Relaxed structures from a DFT study of CHCHCCH adsorbed on Ru(10-11)

They can include metastable forms and reference structures, such as a clean host or a free molecule. Learned potentials proposed many of the starting structures, and made any amorphous part.

A slab (C4H3Ru56), relaxed in rev-vdW-DF2 with the first 28 atoms held:
63
Lattice="9.7555 0 0 -4.8777 9.4871 0 0 0 22.5" pbc="T T F"
Ru 3.493 0 6
Ru 8.371 1.355 6
Ru 3.493 2.711 6
Ru -1.385 4.066 6
Ru 3.493 5.421 6
Ru -1.385 6.777 6
Ru 3.493 8.132 6
Ru 0.866 0 6.343
Ru 5.743 1.355 6.343
Ru 0.866 2.711 6.343
Ru 5.744 4.066 6.343
Ru 0.866 5.421 6.343
Ru 5.744 6.777 6.343
Ru 0.866 8.132 6.343
Ru 7.241 0 8.058
Ru 2.363 1.355 8.058
Ru 7.241 2.711 8.058
Ru 2.363 4.066 8.058
Ru -2.515 5.421 8.058
Ru 2.363 6.777 8.058
Ru -2.515 8.132 8.058
Ru 4.614 0 8.401
Ru -0.264 1.355 8.401
Ru 4.614 2.711 8.401
Ru -0.264 4.066 8.401
Ru 4.614 5.421 8.401
Ru -0.264 6.777 8.401
Ru 4.614 8.132 8.401
Ru 1.23 0.017 10.144
Ru 1.232 2.706 10.137
Ru 6.109 4.078 10.122
Ru 6.115 1.375 10.183
Ru 1.218 5.427 10.15
Ru 6.097 6.789 10.153
Ru 1.238 8.127 10.151
Ru -1.399 2.755 10.426
Ru 8.34 0.002 10.463
Ru 3.49 1.351 10.504
Ru 3.478 4.054 10.495
Ru -1.408 5.438 10.485
Ru 3.475 6.774 10.482
Ru -1.386 8.159 10.499
Ru 0.096 1.375 12.114
Ru 0.104 4.066 12.129
Ru 5.013 5.437 12.146
Ru 0.121 6.758 12.136
Ru 5.037 8.143 12.129
Ru 4.988 2.683 12.249
Ru 0.158 9.448 12.222
Ru 7.193 4.042 12.412
Ru 2.338 5.421 12.421
Ru -2.536 6.768 12.433
Ru 7.315 1.354 12.498
Ru 2.295 2.823 12.493
Ru 2.419 8.084 12.465
Ru -2.56 9.451 12.498
C 4.314 1.354 13.733
C 6.486 0.205 13.944
C 2.899 1.463 13.879
C 5.152 0.408 14.406
H 2.189 8.916 14.517
H 2.398 1.432 14.86
H -0.155 9.249 15.185

A slab (C4H3Ru56), relaxed in rev-vdW-DF2 with the first 28 atoms held:
63
Lattice="9.7555 0 0 -4.8777 9.4871 0 0 0 22.5" pbc="T T F"
Ru 3.493 0 6
Ru 8.371 1.355 6
Ru 3.493 2.711 6
Ru -1.385 4.066 6
Ru 3.493 5.421 6
Ru -1.385 6.777 6
Ru 3.493 8.132 6
Ru 0.866 0 6.343
Ru 5.743 1.355 6.343
Ru 0.866 2.711 6.343
Ru 5.744 4.066 6.343
Ru 0.866 5.421 6.343
Ru 5.744 6.777 6.343
Ru 0.866 8.132 6.343
Ru 7.241 0 8.058
Ru 2.363 1.355 8.058
Ru 7.241 2.711 8.058
Ru 2.363 4.066 8.058
Ru -2.515 5.421 8.058
Ru 2.363 6.777 8.058
Ru -2.515 8.132 8.058
Ru 4.614 0 8.401
Ru -0.264 1.355 8.401
Ru 4.614 2.711 8.401
Ru -0.264 4.066 8.401
Ru 4.614 5.421 8.401
Ru -0.264 6.777 8.401
Ru 4.614 8.132 8.401
Ru 6.092 1.362 10.147
Ru 1.232 5.427 10.144
Ru 1.233 8.143 10.126
Ru 1.204 0.009 10.154
Ru 1.216 2.725 10.157
Ru 6.105 4.069 10.156
Ru 6.109 6.784 10.166
Ru 8.351 0.003 10.49
Ru 3.466 1.361 10.486
Ru 8.358 2.711 10.475
Ru 3.483 4.083 10.501
Ru -1.38 5.42 10.474
Ru 3.485 6.773 10.494
Ru -1.393 8.14 10.475
Ru 0.136 1.371 12.145
Ru 0.142 6.787 12.146
Ru 4.977 8.169 12.146
Ru 0.128 9.483 12.135
Ru 4.985 2.675 12.15
Ru 0.135 4.071 12.19
Ru 5.036 5.432 12.195
Ru 2.343 0.008 12.421
Ru 7.211 1.337 12.421
Ru 2.364 2.682 12.429
Ru 2.349 8.172 12.42
Ru 7.208 3.963 12.475
Ru 2.39 5.426 12.462
Ru -2.511 6.884 12.5
C -2.016 5.436 13.807
C 0.453 5.538 13.768
C 6.331 5.405 13.923
C -0.754 4.942 14.281
H 1.328 5.492 14.471
H 5.771 5.381 14.867
H -0.728 4.275 15.153

A slab (C4H3Ru56), relaxed in rev-vdW-DF2 with the first 28 atoms held:
63
Lattice="9.7555 0 0 -4.8777 9.4871 0 0 0 22.5" pbc="T T F"
Ru 3.493 0 6
Ru 8.371 1.355 6
Ru 3.493 2.711 6
Ru -1.385 4.066 6
Ru 3.493 5.421 6
Ru -1.385 6.777 6
Ru 3.493 8.132 6
Ru 0.866 0 6.343
Ru 5.743 1.355 6.343
Ru 0.866 2.711 6.343
Ru 5.744 4.066 6.343
Ru 0.866 5.421 6.343
Ru 5.744 6.777 6.343
Ru 0.866 8.132 6.343
Ru 7.241 0 8.058
Ru 2.363 1.355 8.058
Ru 7.241 2.711 8.058
Ru 2.363 4.066 8.058
Ru -2.515 5.421 8.058
Ru 2.363 6.777 8.058
Ru -2.515 8.132 8.058
Ru 4.614 0 8.401
Ru -0.264 1.355 8.401
Ru 4.614 2.711 8.401
Ru -0.264 4.066 8.401
Ru 4.614 5.421 8.401
Ru -0.264 6.777 8.401
Ru 4.614 8.132 8.401
Ru 1.227 0.004 10.146
Ru 6.122 4.075 10.114
Ru 1.218 5.424 10.148
Ru 1.241 8.128 10.139
Ru 6.111 1.374 10.171
Ru 1.229 2.711 10.153
Ru 6.098 6.793 10.153
Ru -1.396 2.738 10.442
Ru 8.35 0.003 10.478
Ru 3.472 1.355 10.514
Ru 3.498 4.059 10.478
Ru -1.408 5.436 10.489
Ru 3.476 6.777 10.491
Ru -1.385 8.148 10.482
Ru 0.091 1.363 12.133
Ru 0.093 4.066 12.137
Ru 5.006 5.431 12.144
Ru 0.131 6.77 12.139
Ru 5.026 8.143 12.144
Ru 4.969 2.692 12.235
Ru 0.162 9.458 12.162
Ru 7.199 4.074 12.413
Ru 2.339 5.409 12.419
Ru -2.536 6.777 12.43
Ru 2.382 8.075 12.429
Ru 7.282 1.36 12.508
Ru 2.292 2.805 12.488
Ru -2.547 9.473 12.535
C 4.707 1.314 13.778
C 5.997 0.76 13.961
C 2.23 1.508 14.071
C 3.474 0.924 14.421
H 1.402 1.447 14.789
H 6.31 0.221 14.87
H 3.551 0.263 15.299

A slab (C4H3Ru56), relaxed in rev-vdW-DF2 with the first 28 atoms held:
63
Lattice="9.7555 0 0 -4.8777 9.4871 0 0 0 22.5" pbc="T T F"
Ru 3.493 0 6
Ru 8.371 1.355 6
Ru 3.493 2.711 6
Ru -1.385 4.066 6
Ru 3.493 5.421 6
Ru -1.385 6.777 6
Ru 3.493 8.132 6
Ru 0.866 0 6.343
Ru 5.743 1.355 6.343
Ru 0.866 2.711 6.343
Ru 5.744 4.066 6.343
Ru 0.866 5.421 6.343
Ru 5.744 6.777 6.343
Ru 0.866 8.132 6.343
Ru 7.241 0 8.058
Ru 2.363 1.355 8.058
Ru 7.241 2.711 8.058
Ru 2.363 4.066 8.058
Ru -2.515 5.421 8.058
Ru 2.363 6.777 8.058
Ru -2.515 8.132 8.058
Ru 4.614 0 8.401
Ru -0.264 1.355 8.401
Ru 4.614 2.711 8.401
Ru -0.264 4.066 8.401
Ru 4.614 5.421 8.401
Ru -0.264 6.777 8.401
Ru 4.614 8.132 8.401
Ru 1.243 0.011 10.141
Ru 6.117 1.363 10.149
Ru 1.235 5.435 10.134
Ru 1.233 2.712 10.164
Ru 6.102 4.067 10.151
Ru 6.092 6.779 10.152
Ru 1.219 8.142 10.153
Ru 3.493 1.338 10.442
Ru 8.356 0.002 10.47
Ru 8.354 2.715 10.508
Ru 3.46 4.069 10.479
Ru -1.388 5.412 10.483
Ru 3.471 6.781 10.496
Ru -1.401 8.129 10.491
Ru 5.008 0.011 12.14
Ru 4.971 2.701 12.127
Ru 5.013 5.414 12.139
Ru 0.119 6.798 12.143
Ru 5.019 8.139 12.139
Ru 0.125 1.348 12.185
Ru 0.135 4.096 12.202
Ru 2.366 5.484 12.427
Ru -2.537 6.779 12.424
Ru 2.341 8.139 12.424
Ru -2.51 9.481 12.425
Ru 7.195 1.321 12.517
Ru 2.413 2.74 12.494
Ru 7.197 4.139 12.502
C 0.029 2.645 13.772
C 7.327 2.776 14.048
C 1.18 3.4 13.99
C 8.578 2.174 14.386
H 6.529 2.722 14.801
H 1.42 3.94 14.914
H 8.661 1.505 15.253

A slab (C4H3Ru56), relaxed in rev-vdW-DF2 with the first 28 atoms held:
63
Lattice="9.7555 0 0 -4.8777 9.4871 0 0 0 22.5" pbc="T T F"
Ru 3.493 0 6
Ru 8.371 1.355 6
Ru 3.493 2.711 6
Ru -1.385 4.066 6
Ru 3.493 5.421 6
Ru -1.385 6.777 6
Ru 3.493 8.132 6
Ru 0.866 0 6.343
Ru 5.743 1.355 6.343
Ru 0.866 2.711 6.343
Ru 5.744 4.066 6.343
Ru 0.866 5.421 6.343
Ru 5.744 6.777 6.343
Ru 0.866 8.132 6.343
Ru 7.241 0 8.058
Ru 2.363 1.355 8.058
Ru 7.241 2.711 8.058
Ru 2.363 4.066 8.058
Ru -2.515 5.421 8.058
Ru 2.363 6.777 8.058
Ru -2.515 8.132 8.058
Ru 4.614 0 8.401
Ru -0.264 1.355 8.401
Ru 4.614 2.711 8.401
Ru -0.264 4.066 8.401
Ru 4.614 5.421 8.401
Ru -0.264 6.777 8.401
Ru 4.614 8.132 8.401
Ru 1.213 0.003 10.148
Ru 6.09 4.071 10.145
Ru 6.101 6.782 10.144
Ru 6.095 1.372 10.16
Ru 1.21 2.715 10.156
Ru 1.226 5.418 10.151
Ru 1.227 8.146 10.159
Ru 8.347 0.024 10.483
Ru 3.474 1.353 10.483
Ru 8.356 2.718 10.517
Ru 3.471 4.065 10.479
Ru -1.408 5.396 10.481
Ru 3.468 6.778 10.478
Ru -1.369 8.136 10.487
Ru 0.139 1.356 12.15
Ru 4.98 2.753 12.139
Ru 5.006 5.426 12.139
Ru 5.005 8.132 12.138
Ru 5.018 0.019 12.179
Ru 0.134 4.055 12.2
Ru 0.096 6.794 12.154
Ru 2.357 2.666 12.418
Ru 7.204 4.08 12.42
Ru -2.556 6.79 12.409
Ru -2.543 9.481 12.413
Ru 7.236 1.416 12.463
Ru 2.403 5.384 12.463
Ru 2.429 8.156 12.51
C 0.912 5.55 13.902
C 1.102 6.934 13.889
C 1.237 9.38 13.913
H 6.419 0.785 14.516
C 1.531 8.119 14.545
H 0.556 4.985 14.773
H 2.121 8.069 15.469
